Relaxed structures: Fm-3m BaTe(100) on P3221 SiO2(01-11)

4 cells of BaTe(100) on 3 of SiO2(01-11), with [01-1] along [10-1-1]; the film is strained by +4.1% and −2.6% in the plane and +0.1% along its normal. The learned potential PET-MAD placed the film on the substrate, for up to three pairs of terminations. DFT then relaxed up to 6 Å on each side of the interface, with the rest of the substrate held and the rest of the film rigid, and the same atoms of each slab alone.

The interface (24 Ba, 108 O, 54 Si and 24 Te atoms), relaxed in r2SCAN+rVV10:
210
Lattice="7.311 6.8404 0 -7.311 6.8404 0 0 0 51.84" pbc="T T F"
O -1.329 5.478 6.715
O 3.545 5.478 6.715
O 1.108 12.318 6.715
O -3.066 3.472 7.514
O 1.808 3.472 7.514
O -0.629 10.313 7.514
Si -2.143 4.816 7.829
Si 2.731 4.816 7.829
Si 0.294 11.656 7.829
O -0.113 1.616 7.979
O -2.55 8.456 7.979
O 2.324 8.456 7.979
Si 1.31 2.265 8.4
Si -1.127 9.106 8.4
Si 3.747 9.106 8.4
O -5.008 7.83 8.528
O -0.134 7.83 8.528
O 4.74 7.83 8.528
O -3.228 5.864 8.618
O 1.646 5.864 8.618
O -0.791 12.705 8.618
Si -3.504 7.403 8.685
Si 1.37 7.403 8.685
Si 6.244 7.403 8.685
O -1.294 4.306 9.187
O 3.58 4.306 9.187
O 1.143 11.146 9.187
O 1.1 2.708 9.96
O -1.337 9.549 9.96
O 3.537 9.549 9.96
O -0.722 0.84 10.631
O -3.159 7.68 10.631
O 1.715 7.68 10.631
Si -1.28 4.703 10.719
Si 3.594 4.703 10.719
Si 1.157 11.543 10.719
O -5.162 5.973 11.002
O -0.288 5.973 11.002
O 4.586 5.973 11.002
Si 0.173 2.236 11.152
Si -2.264 9.077 11.152
Si 2.61 9.077 11.152
O -2.695 5.136 11.354
O 2.179 5.136 11.354
O -0.258 11.976 11.354
O -0.857 3.386 11.581
Si -3.714 6.329 11.573
Si 1.16 6.329 11.573
Si 6.034 6.329 11.573
O -3.294 10.226 11.581
O 1.58 10.226 11.581
O 1.107 1.922 12.408
O -1.33 8.762 12.408
O 3.544 8.762 12.408
O -3.767 6.646 13.149
O 1.107 6.646 13.149
O 5.981 6.646 13.149
Si 1.132 2.183 14.003
Si -1.305 9.024 14.003
Si 3.569 9.024 14.003
O -0.762 5.115 14.152
O 4.112 5.115 14.152
O 1.675 11.955 14.152
O -2.782 3.445 14.324
O 2.092 3.444 14.324
O -0.345 10.285 14.324
Si -4.701 6.402 14.439
Si 0.173 6.402 14.439
Si 5.047 6.402 14.439
O -0.345 2.519 14.554
O -2.782 9.36 14.554
O 2.092 9.36 14.554
O -5.636 7.689 14.726
O -0.762 7.689 14.726
O 4.112 7.689 14.726
Si -1.305 3.78 14.874
Si 3.569 3.78 14.874
Si 1.132 10.621 14.874
O -3.767 6.158 15.73
O 1.107 6.158 15.73
O 5.981 6.158 15.73
O -1.33 4.042 16.47
O 3.544 4.042 16.47
O 1.107 10.882 16.47
Si -3.742 6.419 17.325
Si 1.132 6.419 17.325
Si 6.006 6.419 17.325
O 1.675 2.51 17.473
O -0.762 9.351 17.473
O 4.112 9.351 17.473
O -0.345 0.84 17.645
O -2.782 7.68 17.645
O 2.092 7.68 17.645
Si -2.264 3.797 17.761
Si 2.61 3.797 17.761
Si 0.173 10.638 17.761
O -5.219 6.755 17.875
O -0.345 6.755 17.875
O 4.529 6.755 17.875
O -3.199 5.085 18.048
O 1.675 5.085 18.048
O -0.762 11.925 18.048
Si 1.132 1.176 18.196
Si -1.305 8.016 18.196
Si 3.569 8.016 18.196
O -1.33 3.553 19.051
O 3.544 3.553 19.051
O 1.107 10.393 19.051
O 1.107 1.437 19.792
O -1.33 8.277 19.792
O 3.544 8.277 19.792
Si 3.547 3.817 20.645
Si 1.167 10.697 20.64
Si -1.267 3.804 20.651
O 6.481 6.786 20.703
O -5.138 5.09 20.926
O 4.525 5.069 20.917
O -3.05 6.727 20.91
O -0.34 5.09 20.978
O 1.681 6.756 21.014
Si 0.174 1.157 21.056
Si -2.213 8.093 21.132
Si 2.625 8.064 21.121
O -2.749 4.099 21.208
O 2.083 4.159 21.213
O -0.303 11.065 21.189
O -3.259 9.304 21.342
O -0.674 2.495 21.397
O 1.692 9.358 21.368
Si -3.674 5.386 21.545
Si -1.324 12.291 21.467
Si 1.11 5.375 21.637
O -6.114 7.578 22.235
O 3.563 7.896 22.43
O -1.266 8.135 22.441
O 5.929 5.779 23.035
O -3.7 5.602 23.134
O 0.979 5.418 23.251
Si -6.054 7.947 23.795
O 2.136 2.436 24.032
O 4.039 4.226 23.951
Si 3.639 8.043 24.027
Si -1.298 8.115 24.069
O -0.265 1.408 24.208
O 1.81 10.976 24.271
Si 5.11 5.401 24.384
O -1.079 6.566 24.441
O 4.638 9.256 24.408
Si -4.489 5.415 24.524
Si 0.076 5.427 24.605
O -0.183 9.167 24.644
O -5.483 6.738 24.7
O 4.117 6.681 24.739
O -2.745 8.57 24.658
O -0.705 3.967 24.823
O 2.22 8.381 24.753
Si -3.82 9.788 24.757
Si -1.178 2.428 25.025
Si 1.282 9.694 25.088
O -1.282 11.848 25.581
O -3.591 5.405 25.822
O 0.783 5.699 25.98
Te 2.797 3.49 27.124
Ba 2.336 6.962 27.291
Te -1.164 1.409 27.369
Ba -1.577 4.777 27.352
Ba -4.782 7.042 27.451
Te 1.854 10.267 27.527
Ba -1.333 11.163 27.851
Te -1.37 7.863 28.044
Te -5.117 7.319 31.042
Te 2.366 7.303 31.029
Ba 2.266 3.908 31.137
Te -1.417 4.074 31.073
Ba 5.925 7.536 31.138
Ba 2.239 10.732 31.141
Ba -1.359 7.471 31.23
Te -1.416 10.962 31.281
Ba -1.395 3.992 34.632
Te 2.261 3.992 34.632
Ba -5.05 7.412 34.632
Te -1.395 7.412 34.632
Ba 2.261 7.412 34.632
Te 5.916 7.412 34.632
Ba -1.395 10.832 34.632
Te 2.261 10.832 34.632
Te -1.395 3.992 38.146
Ba 2.261 3.992 38.146
Te -5.05 7.412 38.146
Ba -1.395 7.412 38.146
Te 2.261 7.412 38.146
Ba 5.916 7.412 38.146
Te -1.395 10.832 38.146
Ba 2.261 10.832 38.146
Te 2.26 3.997 41.637
Te -1.396 7.417 41.637
Te 5.915 7.417 41.637
Te 2.26 10.837 41.637
Ba -1.388 3.994 41.665
Ba -5.043 7.415 41.665
Ba 2.268 7.415 41.665
Ba -1.388 10.835 41.665
Te -1.388 3.997 45.144
Ba 2.266 3.994 45.056
Te -5.043 7.417 45.144
Ba -1.389 7.414 45.056
Te 2.268 7.417 45.144
Ba 5.922 7.414 45.056
Te -1.388 10.837 45.144
Ba 2.266 10.835 45.056

The strained slab of Fm-3m BaTe(100) alone (24 Ba and 24 Te atoms), relaxed in r2SCAN+rVV10:
48
Lattice="7.311 6.8404 0 -7.311 6.8404 0 0 0 30.72" pbc="T T F"
Te 2.258 4.008 6.606
Te -1.398 7.428 6.606
Te 5.913 7.428 6.606
Te 2.258 10.848 6.606
Ba -1.399 4.006 6.694
Ba -5.054 7.426 6.694
Ba 2.257 7.426 6.694
Ba -1.399 10.846 6.694
Te -1.399 4.007 10.112
Ba 2.255 4.005 10.084
Te -5.054 7.427 10.112
Ba -1.4 7.425 10.084
Te 2.257 7.427 10.112
Ba 5.911 7.425 10.084
Te -1.399 10.848 10.112
Ba 2.255 10.845 10.084
Ba -1.401 4.004 13.602
Te 2.255 4.004 13.602
Ba -5.056 7.424 13.602
Te -1.401 7.424 13.602
Ba 2.255 7.424 13.602
Te 5.91 7.424 13.602
Ba -1.401 10.844 13.602
Te 2.255 10.844 13.602
Te -1.401 4.004 17.116
Ba 2.255 4.004 17.116
Te -5.056 7.424 17.116
Ba -1.401 7.424 17.116
Te 2.255 7.424 17.116
Ba 5.91 7.424 17.116
Te -1.401 10.844 17.116
Ba 2.255 10.844 17.116
Ba -1.394 4.006 20.635
Te 2.253 4.009 20.607
Ba -5.049 7.426 20.635
Te -1.402 7.429 20.607
Ba 2.262 7.426 20.635
Te 5.909 7.429 20.607
Ba -1.394 10.847 20.635
Te 2.253 10.849 20.607
Ba 2.26 4.006 24.026
Ba -1.396 7.426 24.026
Ba 5.915 7.426 24.026
Ba 2.26 10.846 24.026
Te -1.394 4.008 24.114
Te -5.05 7.429 24.114
Te 2.261 7.429 24.114
Te -1.394 10.849 24.114
